Relaxed structures from a DFT study of these cases:
- an O vacancy with 2 La in place of Hf and Zr beside it near the interface of orthorhombic Hf0.5Zr0.5O2(100) on amorphous SiO2
- an O vacancy near the interface of orthorhombic Hf0.5Zr0.5O2(100) on amorphous SiO2

They can include metastable forms and reference structures, such as a clean host or a free molecule. Learned potentials proposed many of the starting structures, and made any amorphous part.

A periodic cell (Hf24La2O173Si37Zr24, charge -2), relaxed in HSE06:
260
Lattice="11.3069 0 0 0.0483 11.343 0 0 0 25.8547" pbc="T T T"
O 6.759 1.084 0.138
O 2.884 6.01 0.128
O 11.217 10.262 0.061
O 9.332 1.905 0.248
O 4.957 7.679 0.233
O 7.282 8.886 0.228
O 0.374 6.817 0.262
O 4.935 4.19 0.357
O 2.472 10.949 0.374
Zr 2.408 1.873 0.964
Zr 9.113 4.158 0.951
Hf 1.103 5.015 0.968
Hf 3.573 9.318 1.052
Zr 11.297 8.6 1.212
Hf 5.923 2.827 1.332
Zr 4.649 5.863 1.302
Zr 6.841 10.726 1.286
Hf 10.463 0.64 1.447
Hf 8.228 7.436 1.386
O 8.795 10.802 1.733
O 4.246 1.682 1.754
O 10.905 3.761 1.839
O 6.592 6.261 1.844
O 1.867 8.506 1.859
O 7.679 3.382 2.4
O 2.008 3.462 2.406
O 5.298 10.15 2.38
O 0.928 1.149 2.457
O 3.167 5.649 2.629
O 8.881 5.668 2.573
O 9.883 7.988 2.552
O 6.475 1.079 2.714
O 4.147 7.979 2.661
O 11.026 10.28 2.694
O 5.279 4.138 2.939
O 0.68 6.237 2.897
O 7.474 8.776 2.916
O 3.007 10.824 3.036
O 9.789 1.688 3.084
Zr 4.59 0.583 3.618
Zr 0.249 2.914 3.627
Zr 2.418 7.403 3.632
Zr 7.054 5.198 3.653
Zr 9.265 9.76 3.738
Hf 7.947 1.879 4.019
Hf 3.424 4.156 4.013
Hf 10.295 6.374 4.029
Hf 5.648 8.676 3.969
Hf 1.252 10.952 4.002
O 3.507 2.078 4.426
O 5.836 6.62 4.438
O 10.345 4.32 4.499
O 1.258 8.872 4.487
O 8.109 11.178 4.504
O 0.507 1.367 5.036
O 7.299 3.64 5.025
O 5.063 10.43 5.012
O 2.753 5.902 5.099
O 9.577 8.179 5.055
O 1.677 3.639 5.192
O 8.478 5.909 5.212
O 6.209 1.372 5.297
O 3.96 8.165 5.262
O 10.729 10.46 5.286
O 6.985 8.917 5.634
O 9.175 2.106 5.736
O 4.699 4.362 5.656
O 0.189 6.625 5.692
O 2.464 11.181 5.714
Zr 2.292 1.897 6.297
Zr 9.108 4.168 6.309
Zr 4.576 6.438 6.289
Zr 0.073 8.732 6.307
Zr 6.867 10.977 6.298
Hf 5.86 2.967 6.639
Hf 8.13 7.543 6.623
Hf 3.629 9.778 6.636
Hf 10.363 0.723 6.66
Hf 1.355 5.234 6.659
O 4.135 1.829 7.105
O 10.942 4.079 7.145
O 6.428 6.368 7.074
O 1.923 8.633 7.103
O 8.691 10.92 7.155
O 0.826 1.267 7.642
O 5.398 10.332 7.62
O 7.629 3.538 7.685
O 3.141 5.778 7.67
O 9.915 8.062 7.654
O 8.775 5.806 7.837
O 6.496 1.279 7.917
O 2.006 3.504 7.863
O 4.267 8.087 7.862
O 11.05 10.346 7.869
O 5.25 4.116 8.325
O 0.754 6.353 8.329
O 7.524 8.661 8.316
O 9.758 1.85 8.42
O 3.026 10.91 8.39
Zr 4.734 0.735 8.93
Zr 6.942 5.337 8.9
Zr 2.503 7.561 8.902
Zr 0.214 2.985 8.963
Zr 9.251 9.875 8.977
Hf 10.215 6.536 9.205
Hf 7.916 2.008 9.338
Hf 3.443 4.188 9.294
Hf 5.699 8.806 9.296
Hf 1.176 10.959 9.307
O 1.179 8.841 9.632
O 5.692 6.701 9.667
O 3.61 2.154 9.828
O 10.271 4.438 9.792
O 8.112 11.325 9.834
O 0.577 1.404 10.231
O 2.756 5.985 10.247
O 5.17 10.58 10.211
O 9.612 8.262 10.263
O 7.223 3.869 10.361
O 8.424 6.089 10.416
O 10.705 10.489 10.442
O 1.599 3.799 10.467
O 3.92 8.325 10.545
O 6.158 1.575 10.579
O 6.99 8.973 10.949
O 4.646 4.421 11.015
O 11.333 6.64 11.01
O 8.919 2.367 11.144
O 2.121 10.76 11.214
Zr 4.442 6.553 11.44
Zr 9.042 4.367 11.471
Zr 0.185 8.802 11.483
Zr 6.788 11.008 11.63
La 2.344 1.779 11.735
Hf 1.239 5.335 11.806
Hf 8.241 7.647 11.875
Hf 5.899 3.106 11.993
La 10.172 0.761 12.187
O 6.373 6.468 12.151
O 1.86 8.266 12.336
O 10.888 3.991 12.433
Hf 3.31 9.646 12.543
O 8.429 10.924 12.569
O 3.025 5.843 12.829
O 9.953 8.175 12.906
O 8.746 5.824 13.041
O 6.059 1.292 13.061
O 3.483 0.462 13.194
O 7.348 3.852 13.248
O 4.599 7.787 13.243
O 11.187 10.221 13.172
O 5.394 10.283 13.168
O 4.283 3.178 13.321
O 1.726 3.419 13.458
Si 6.095 7.282 13.587
O 7.33 8.265 13.61
Si 4.959 0.38 13.845
O 0.847 5.831 13.816
Si 0.021 3.81 14.103
Si 10.42 9.158 14.119
O 11.117 1.898 14.231
Si 7.741 5.176 14.16
Si 2.358 6.092 14.34
Si 3.104 3.471 14.369
O 2.671 9.728 14.434
O 6.405 6.033 14.614
O 0.275 8.498 15.021
O 3.059 4.871 15.163
O 9.245 9.542 15.178
O 2.539 7.319 15.356
Si 1.832 8.78 15.392
O 4.964 0.654 15.468
O 2.972 2.299 15.482
O 8.544 4.986 15.561
Si 11.045 1.589 15.826
O 0.295 0.084 16.008
O 9.486 1.575 16.316
Si 4.215 1.796 16.363
O 9.412 7.303 16.534
O 5.149 3.123 16.572
Si 9.161 8.896 16.665
Si 9.362 5.713 16.762
O 0.523 2.61 16.859
O 1.691 9.409 16.913
O 10.802 5.025 17.019
Si 0.454 10.405 17.251
O 7.563 2.941 17.399
O 7.715 9.13 17.423
O 10.354 9.606 17.517
Si 8.83 2.026 17.716
Si 6.123 3.498 17.801
O 3.746 1.361 17.869
Si 11.178 3.701 17.877
O 6.167 5.069 18.21
O 8.694 5.457 18.208
O 0.624 0.027 18.549
O 9.908 2.917 18.531
O 8.38 0.738 18.572
Si 7.055 8.865 18.896
O 5.625 2.663 19.094
O 0.758 4.183 19.147
Si 7.387 5.752 19.066
O 5.443 8.96 19.187
Si 4.296 1.787 19.346
O 7.355 7.337 19.287
O 1.198 6.779 19.589
O 7.724 9.934 19.913
O 0.683 9.326 19.964
Si 0.299 10.874 20.039
Si 8.544 11.322 19.985
O 4.706 0.457 20.141
Si 1.137 5.296 20.245
O 3.341 2.605 20.383
O 3.099 8.47 20.38
O 10.054 11.002 20.373
O 7.489 5.055 20.513
Si 1.533 8.091 20.481
Si 4.68 8.669 20.605
O 2.615 5.024 20.814
O 7.958 0.953 21.14
O 1.023 0.365 21.163
O 5.063 4.377 21.21
Si 3.561 3.877 21.398
O 5.28 7.375 21.367
O 0.2 5.384 21.586
Si 4.676 0.081 21.717
Si 6.558 4.588 21.743
O 4.952 9.839 21.692
O 0.975 7.838 21.979
O 7.132 3.197 22.291
O 3.281 0.423 22.393
Si 7.241 1.602 22.405
O 5.799 0.894 22.541
Si 1.705 0.626 22.589
Si 0.441 6.512 22.756
O 6.492 5.712 22.908
Si 5.491 6.989 22.929
O 3.324 3.665 22.99
O 1.381 2.109 23.149
O 4.094 6.685 23.645
O 10.405 6.684 23.635
O 1.247 10.902 23.7
O 8.115 1.374 23.755
O 1.634 6.208 23.788
O 6.194 8.201 23.76
Si 2.481 2.857 24.13
Si 2.817 6.949 24.644
O 3.299 1.762 24.963
O 2.678 8.478 25.132
Si 7.954 1.912 25.258
Si 10.209 6.453 25.254
Si 5.893 8.698 25.254
Si 1.154 11.101 25.288
O 1.851 3.6 25.477
O 10.695 4.824 25.538
O 7.47 3.417 25.603
O 5.219 10.122 25.614
O 0.599 1.226 25.784
O 8.654 5.921 25.811
O 9.707 7.994 25.836

A periodic cell (Hf24La2O173Si37Zr24, charge -2), relaxed in HSE06:
260
Lattice="11.3069 0 0 0.0483 11.343 0 0 0 25.8547" pbc="T T T"
O 9.705 8.009 0.019
O 11.215 10.266 0.055
O 6.757 1.089 0.159
O 2.896 6.02 0.153
O 4.967 7.667 0.235
O 7.283 8.878 0.24
O 9.33 1.917 0.272
O 0.37 6.819 0.303
O 4.924 4.178 0.376
O 2.464 10.95 0.37
Zr 2.411 1.863 0.966
Zr 9.122 4.162 0.963
Hf 1.11 5.013 0.981
Hf 3.575 9.336 1.084
Zr 11.305 8.614 1.224
Zr 4.659 5.862 1.314
Zr 6.848 10.72 1.288
Hf 10.467 0.634 1.446
Hf 5.917 2.822 1.353
Hf 8.233 7.433 1.406
O 8.801 10.788 1.733
O 4.249 1.657 1.757
O 10.914 3.746 1.839
O 6.603 6.242 1.858
O 1.874 8.489 1.872
O 2.014 3.443 2.413
O 7.69 3.364 2.417
O 5.317 10.123 2.388
O 0.939 1.127 2.45
O 3.181 5.623 2.639
O 8.893 5.651 2.577
O 9.904 7.967 2.568
O 6.477 1.06 2.722
O 4.159 7.951 2.659
O 11.032 10.268 2.688
O 0.697 6.195 2.913
O 7.488 8.749 2.93
O 5.289 4.11 2.958
O 3.02 10.779 3.006
O 9.798 1.668 3.089
Zr 4.601 0.553 3.62
Zr 0.257 2.889 3.628
Zr 2.43 7.372 3.635
Zr 7.068 5.166 3.66
Zr 9.281 9.734 3.745
Hf 7.953 1.854 4.022
Hf 3.426 4.124 4.013
Hf 10.307 6.344 4.034
Hf 5.66 8.639 3.968
Hf 1.264 10.923 3.991
O 3.505 2.04 4.411
O 5.841 6.583 4.443
O 10.348 4.287 4.503
O 1.258 8.839 4.482
O 8.113 11.149 4.503
O 0.517 1.329 5.018
O 7.304 3.608 5.037
O 5.072 10.39 5.006
O 2.758 5.864 5.105
O 9.584 8.145 5.059
O 1.683 3.599 5.192
O 8.485 5.873 5.208
O 3.963 8.122 5.248
O 6.213 1.337 5.292
O 10.734 10.428 5.266
O 6.991 8.875 5.634
O 9.178 2.068 5.739
O 4.7 4.318 5.66
O 0.194 6.582 5.698
O 2.482 11.135 5.69
Zr 2.302 1.853 6.288
Zr 9.115 4.129 6.315
Zr 4.58 6.393 6.285
Zr 0.085 8.691 6.295
Zr 6.871 10.939 6.286
Hf 10.367 0.683 6.647
Hf 5.863 2.93 6.639
Hf 8.134 7.493 6.615
Hf 3.641 9.727 6.62
Hf 1.357 5.181 6.66
O 4.157 1.766 7.075
O 10.947 4.021 7.145
O 6.433 6.316 7.069
O 1.935 8.587 7.095
O 8.693 10.865 7.153
O 0.832 1.21 7.596
O 9.92 8.009 7.647
O 5.415 10.274 7.609
O 7.633 3.49 7.694
O 3.147 5.72 7.67
O 8.781 5.756 7.826
O 4.278 8.028 7.843
O 11.061 10.281 7.817
O 6.524 1.22 7.913
O 2.01 3.451 7.864
O 5.246 4.063 8.327
O 0.76 6.282 8.33
O 7.526 8.601 8.315
O 9.761 1.793 8.428
O 3.054 10.856 8.354
Zr 4.759 0.683 8.902
Zr 6.938 5.289 8.897
Zr 2.526 7.472 8.895
Zr 9.252 9.789 8.928
Zr 0.226 2.929 8.97
Hf 10.22 6.469 9.203
Hf 1.211 10.852 9.235
Hf 7.916 1.977 9.343
Hf 3.433 4.132 9.306
Hf 5.689 8.739 9.294
O 1.19 8.731 9.6
O 3.617 2.102 9.742
O 5.67 6.63 9.664
O 10.255 4.378 9.783
O 8.204 11.289 9.9
O 0.615 1.282 10.13
O 5.155 10.522 10.197
O 2.753 5.921 10.268
O 9.601 8.192 10.252
O 10.752 10.337 10.334
O 7.208 3.825 10.364
O 8.407 6.043 10.398
O 1.57 3.736 10.501
O 3.93 8.258 10.544
O 6.162 1.517 10.575
O 6.961 8.908 10.938
O 4.63 4.332 11.038
O 11.318 6.566 11.019
O 8.914 2.352 11.153
O 2.143 10.635 11.158
Zr 9.027 4.34 11.464
Zr 4.427 6.477 11.46
Zr 0.223 8.693 11.462
La 2.383 1.637 11.646
Zr 6.751 10.932 11.64
La 10.053 0.516 11.879
Hf 1.228 5.309 11.909
Hf 8.241 7.607 11.868
Hf 5.912 3.053 12.016
O 6.361 6.403 12.151
O 1.889 8.153 12.308
O 10.848 4.042 12.501
Hf 3.33 9.565 12.509
O 8.341 10.771 12.627
O 3.051 5.769 12.889
O 9.963 8.132 12.889
O 8.733 5.813 13.006
O 6.044 1.228 13.061
O 11.2 10.181 13.109
O 3.471 0.403 13.192
O 7.381 3.811 13.247
O 4.602 7.735 13.241
O 5.375 10.224 13.179
Si 0.199 2.749 13.309
O 4.36 3.159 13.402
O 1.803 3.353 13.374
Si 6.095 7.224 13.584
O 7.327 8.208 13.608
Si 4.939 0.325 13.851
O 0.851 5.855 13.858
Si 7.762 5.15 14.139
Si 10.428 9.142 14.078
Si 3.126 3.432 14.379
Si 2.34 6.049 14.392
O 2.677 9.664 14.383
O 6.421 5.981 14.62
O 10.997 2.643 14.844
O 0.281 8.503 15.002
O 9.258 9.545 15.138
O 3.011 4.804 15.207
O 2.552 7.287 15.401
Si 1.842 8.747 15.368
O 4.931 0.617 15.474
O 2.915 2.242 15.47
O 8.638 4.992 15.498
O 0.367 0.252 16.006
Si 11.07 1.742 16.164
Si 4.173 1.764 16.355
O 5.093 3.109 16.527
O 9.468 7.335 16.531
O 9.526 1.526 16.613
Si 9.195 8.931 16.637
Si 9.376 5.741 16.731
O 1.714 9.458 16.851
O 10.778 4.987 17.039
Si 0.502 10.473 17.193
O 0.55 2.622 17.281
O 7.517 3.021 17.35
O 7.754 9.162 17.413
O 10.39 9.693 17.448
Si 6.056 3.544 17.744
O 3.724 1.357 17.874
Si 8.727 2.119 17.87
Si 11.085 3.788 18.092
O 6.098 5.121 18.137
O 8.633 5.51 18.139
O 0.727 0.018 18.53
O 8.129 0.89 18.714
O 9.761 3.051 18.707
Si 7.064 8.902 18.877
Si 7.326 5.783 18.998
O 5.572 2.735 19.055
O 7.289 7.359 19.248
O 5.458 9.058 19.194
Si 4.268 1.832 19.339
O 0.647 4.328 19.32
O 1.272 6.89 19.683
O 7.789 9.912 19.913
Si 8.443 0.013 20.023
Si 0.3 10.94 20.011
O 0.596 9.373 20.052
O 4.721 0.535 20.162
O 10.052 11.174 20.231
O 3.301 2.65 20.371
O 7.445 5.07 20.435
Si 1.15 5.424 20.36
O 3.1 8.683 20.424
Si 1.557 8.219 20.564
Si 4.7 8.785 20.622
O 2.621 5.076 20.889
O 0.991 0.431 21.157
O 5.062 4.362 21.22
O 7.927 0.841 21.284
Si 3.553 3.892 21.418
O 5.233 7.45 21.366
Si 4.679 0.163 21.74
Si 6.566 4.611 21.703
O 0.194 5.521 21.668
O 5.048 9.935 21.712
O 1.052 7.945 22.079
O 7.2 3.24 22.245
O 3.251 0.425 22.378
Si 7.221 1.649 22.451
Si 1.681 0.655 22.584
O 5.73 1.047 22.588
O 6.503 5.758 22.846
Si 0.463 6.627 22.835
Si 5.486 7.023 22.913
O 3.335 3.663 23.008
O 1.371 2.135 23.158
O 4.106 6.688 23.654
O 10.415 6.782 23.688
O 1.226 10.923 23.69
O 8.097 1.419 23.791
O 1.643 6.243 23.844
O 6.193 8.22 23.761
Si 2.48 2.861 24.142
Si 2.848 6.968 24.676
O 3.289 1.752 24.961
O 2.701 8.497 25.154
Si 7.947 1.931 25.295
Si 10.211 6.472 25.288
Si 5.895 8.697 25.264
Si 1.149 11.109 25.281
O 1.861 3.604 25.49
O 10.698 4.836 25.544
O 7.461 3.433 25.637
O 5.225 10.122 25.63
O 0.594 1.233 25.784
O 8.658 5.929 25.822
